Relaxed structures: Fm-3m BaO(100) on Pnma GdScO3(001)

6 cells of BaO(100) on 2 of GdScO3(001), with [011] along [010]; the film is strained by +1.4% and −1.9% in the plane and +0.4% along its normal. The learned potential PET-MAD placed the film on the substrate, for up to three pairs of terminations. DFT then relaxed up to 6 Å on each side of the interface, with the rest of the substrate held and the rest of the film rigid, and the same atoms of each slab alone.

The interface (42 Ba, 28 Gd, 126 O and 28 Sc atoms), relaxed in r2SCAN+rVV10:
224
Lattice="0 7.9097 0 -11.4804 0 0 0 0 50.4" pbc="T T F"
O -9.386 0.186 6.677
O -3.645 0.186 6.677
O -9.389 3.765 6.671
O -3.649 3.765 6.671
O -11.149 5.931 6.931
O -5.408 5.931 6.931
Gd -8.39 1.98 7.402
Gd -2.65 1.98 7.402
Sc -11.256 3.996 7.447
Sc -5.516 3.996 7.447
Gd -8.874 5.934 7.451
Gd -3.134 5.934 7.451
Sc -11.255 7.867 7.453
Sc -5.515 7.867 7.453
O -6.112 1.976 7.723
O -0.372 1.976 7.723
O -7.402 4.5 8.516
O -1.661 4.5 8.516
O -7.397 7.359 8.518
O -1.657 7.359 8.518
O -10.391 4.39 9.204
O -4.651 4.39 9.204
O -10.386 7.461 9.203
O -4.645 7.461 9.203
O -8.949 1.977 9.472
O -3.209 1.977 9.472
Gd -6.106 5.927 9.984
Gd -0.365 5.927 9.984
Sc -8.571 3.97 10.145
Sc -2.831 3.97 10.145
Sc -8.569 7.892 10.146
Sc -2.829 7.892 10.146
Gd -11.106 1.979 10.259
Gd -5.366 1.979 10.259
O -8.273 5.932 10.851
O -2.533 5.932 10.851
O -6.858 0.579 11.189
O -1.118 0.579 11.189
O -6.858 3.38 11.188
O -1.118 3.38 11.188
O -9.724 0.512 11.803
O -3.983 0.512 11.803
O -9.724 3.443 11.803
O -3.983 3.443 11.803
O -11.181 5.932 12.164
O -5.441 5.932 12.164
Gd -8.252 1.977 12.745
Gd -2.512 1.977 12.745
Sc -5.74 0 12.844
Sc 0 0 12.844
Sc -5.74 3.955 12.844
Sc 0 3.955 12.844
Gd -8.968 5.932 12.944
Gd -3.228 5.932 12.944
O -6.04 1.977 13.524
O -0.299 1.977 13.524
O -7.497 4.467 13.885
O -1.757 4.467 13.885
O -7.497 7.398 13.885
O -1.757 7.398 13.885
O -10.367 4.467 14.529
O -4.627 4.467 14.529
O -10.367 7.398 14.529
O -4.627 7.398 14.529
O -8.91 1.977 14.89
O -3.169 1.977 14.89
Gd -6.098 5.932 15.47
Gd -0.358 5.932 15.47
Sc -8.61 0 15.57
Sc -2.87 0 15.57
Sc -8.61 3.955 15.57
Sc -2.87 3.955 15.57
Gd -11.122 1.977 15.669
Gd -5.382 1.977 15.669
O -8.311 5.932 16.25
O -2.571 5.932 16.25
O -6.854 0.512 16.611
O -1.113 0.512 16.611
O -6.854 3.443 16.611
O -1.113 3.443 16.611
O -9.724 0.512 17.254
O -3.983 0.512 17.254
O -9.724 3.443 17.254
O -3.983 3.443 17.254
O -11.181 5.932 17.615
O -5.441 5.932 17.615
Gd -8.252 1.977 18.196
Gd -2.512 1.977 18.196
Sc -5.74 0 18.295
Sc 0 0 18.295
Sc -5.74 3.955 18.295
Sc 0 3.955 18.295
Gd -8.968 5.932 18.395
Gd -3.228 5.932 18.395
O -6.04 1.977 18.975
O -0.299 1.977 18.975
O -7.497 4.467 19.336
O -1.757 4.467 19.336
O -7.497 7.398 19.336
O -1.757 7.398 19.336
O -4.592 4.511 19.932
O -4.595 7.376 19.936
O -10.38 4.392 20.001
O -10.344 7.365 19.955
O -3.209 1.99 20.341
O -8.868 1.98 20.377
Gd -0.367 5.904 20.836
Gd -6.15 5.942 20.887
Sc -2.93 0.019 20.992
Sc -2.912 3.949 20.986
Sc -8.644 0.006 21.067
Gd -5.393 1.976 21.136
Sc -8.593 3.938 21.064
Gd -11.08 2.108 21.151
O -2.58 5.954 21.615
O -8.357 5.923 21.675
O -6.702 0.245 21.829
O -6.682 3.719 21.845
O -1.171 0.649 22.01
O -1.151 3.501 22.083
O -4.039 0.537 22.712
O -9.815 0.567 22.704
O -4.022 3.456 22.712
O -9.753 3.533 22.773
O -11.348 6.005 23.015
O -5.3 5.934 23.49
Sc -5.973 0.029 23.621
Sc -0.155 0.049 23.567
Gd -2.426 2.022 23.576
Sc -5.937 3.908 23.638
Gd -3.028 5.866 23.711
Sc -0.088 4.075 23.853
Gd -8.959 5.739 23.857
O -6.235 1.957 24.188
Gd -8.665 1.908 24.29
O -0.081 1.995 24.389
O -7.784 7.546 24.558
O -1.933 7.618 24.637
O -2.055 4.059 24.692
O -7.656 4.173 24.675
O -10.504 5.054 25.401
O -9.025 1.717 26.502
Ba -0.064 7.162 26.866
Ba -11.248 3.099 26.971
Ba -6.986 3.349 27.075
Ba -3.325 3.616 27.116
Ba -7.22 7.432 27.088
Ba -3.506 7.528 27.11
O -5.357 5.465 27.312
O -5.506 1.287 27.425
O -1.715 1.481 27.437
O -1.724 5.528 27.532
O -11.008 7.351 29.657
Ba -9.19 1.439 29.857
Ba -1.538 1.419 29.941
O -11.016 3.401 29.904
O -7.37 3.46 29.858
O -3.458 3.453 29.942
Ba -5.332 5.462 29.902
O -7.397 7.356 29.927
Ba -5.325 1.492 29.971
Ba -9.203 5.384 30.032
Ba -1.525 5.389 29.985
O -3.477 7.431 29.997
O -9.197 1.452 32.704
O -5.37 1.452 32.704
O -1.544 1.452 32.704
Ba -11.111 3.429 32.704
Ba -7.284 3.429 32.704
Ba -3.457 3.429 32.704
O -9.197 5.406 32.704
O -5.37 5.406 32.704
O -1.544 5.406 32.704
Ba -11.111 7.384 32.704
Ba -7.284 7.384 32.704
Ba -3.457 7.384 32.704
Ba -9.197 1.452 35.472
Ba -5.37 1.452 35.472
Ba -1.544 1.452 35.472
O -11.111 3.429 35.472
O -7.284 3.429 35.472
O -3.457 3.429 35.472
Ba -9.197 5.406 35.472
Ba -5.37 5.406 35.472
Ba -1.544 5.406 35.472
O -11.111 7.384 35.472
O -7.284 7.384 35.472
O -3.457 7.384 35.472
O -9.197 1.452 38.241
O -5.37 1.452 38.241
O -1.544 1.452 38.241
Ba -11.111 3.429 38.241
Ba -7.284 3.429 38.241
Ba -3.457 3.429 38.241
O -9.197 5.406 38.241
O -5.37 5.406 38.241
O -1.544 5.406 38.241
Ba -11.111 7.384 38.241
Ba -7.284 7.384 38.241
Ba -3.457 7.384 38.241
Ba -9.194 1.455 41.024
Ba -5.367 1.455 41.024
Ba -1.54 1.455 41.024
Ba -9.194 5.41 41.024
Ba -5.367 5.41 41.024
Ba -1.54 5.41 41.024
O -11.117 3.431 41.084
O -7.291 3.431 41.084
O -3.464 3.431 41.084
O -11.117 7.386 41.084
O -7.291 7.386 41.084
O -3.464 7.386 41.084
O -9.202 1.443 43.617
O -5.375 1.443 43.617
O -1.548 1.443 43.617
O -9.202 5.398 43.617
O -5.375 5.398 43.617
O -1.548 5.398 43.617
Ba -11.111 3.427 43.758
Ba -7.284 3.427 43.758
Ba -3.457 3.427 43.758
Ba -11.111 7.382 43.758
Ba -7.284 7.382 43.758
Ba -3.457 7.382 43.758

The strained slab of Fm-3m BaO(100) alone (42 Ba and 42 O atoms), relaxed in r2SCAN+rVV10:
84
Lattice="0 7.9097 0 -11.4804 0 0 0 0 30.24" pbc="T T F"
Ba -11.119 3.422 6.845
Ba -7.292 3.425 6.847
Ba -3.466 3.427 6.846
Ba -11.116 7.375 6.845
Ba -7.29 7.379 6.848
Ba -3.463 7.384 6.847
O -9.211 1.442 6.986
O -5.383 1.442 6.986
O -1.559 1.442 6.985
O -9.213 5.397 6.986
O -5.385 5.395 6.986
O -1.555 5.397 6.985
O -11.119 3.425 9.497
O -7.293 3.425 9.496
O -3.466 3.425 9.497
O -11.119 7.379 9.497
O -7.292 7.38 9.496
O -3.466 7.381 9.496
Ba -9.205 1.443 9.578
Ba -5.377 1.448 9.58
Ba -1.55 1.446 9.578
Ba -9.205 5.398 9.579
Ba -5.377 5.403 9.579
Ba -1.55 5.401 9.578
O -9.204 1.447 12.36
O -5.377 1.447 12.36
O -1.55 1.447 12.36
Ba -11.117 3.424 12.36
Ba -7.29 3.424 12.36
Ba -3.464 3.424 12.36
O -9.204 5.402 12.36
O -5.377 5.402 12.36
O -1.55 5.402 12.36
Ba -11.117 7.379 12.36
Ba -7.29 7.379 12.36
Ba -3.464 7.379 12.36
Ba -9.204 1.447 15.128
Ba -5.377 1.447 15.128
Ba -1.55 1.447 15.128
O -11.117 3.424 15.128
O -7.29 3.424 15.128
O -3.464 3.424 15.128
Ba -9.204 5.402 15.128
Ba -5.377 5.402 15.128
Ba -1.55 5.402 15.128
O -11.117 7.379 15.128
O -7.29 7.379 15.128
O -3.464 7.379 15.128
O -9.204 1.447 17.896
O -5.377 1.447 17.896
O -1.55 1.447 17.896
Ba -11.117 3.424 17.896
Ba -7.29 3.424 17.896
Ba -3.464 3.424 17.896
O -9.204 5.402 17.896
O -5.377 5.402 17.896
O -1.55 5.402 17.896
Ba -11.117 7.379 17.896
Ba -7.29 7.379 17.896
Ba -3.464 7.379 17.896
Ba -9.2 1.45 20.679
Ba -5.373 1.45 20.679
Ba -1.546 1.45 20.679
O -11.124 3.427 20.74
O -7.297 3.427 20.74
O -3.47 3.427 20.74
Ba -9.2 5.405 20.679
Ba -5.373 5.405 20.679
Ba -1.546 5.405 20.679
O -11.124 7.382 20.74
O -7.297 7.382 20.74
O -3.47 7.382 20.74
O -9.208 1.438 23.273
O -5.382 1.438 23.273
O -1.555 1.438 23.273
O -9.208 5.393 23.273
O -5.382 5.393 23.273
O -1.555 5.393 23.273
Ba -11.117 3.423 23.414
Ba -7.29 3.423 23.414
Ba -3.464 3.423 23.414
Ba -11.117 7.377 23.414
Ba -7.29 7.377 23.414
Ba -3.464 7.377 23.414
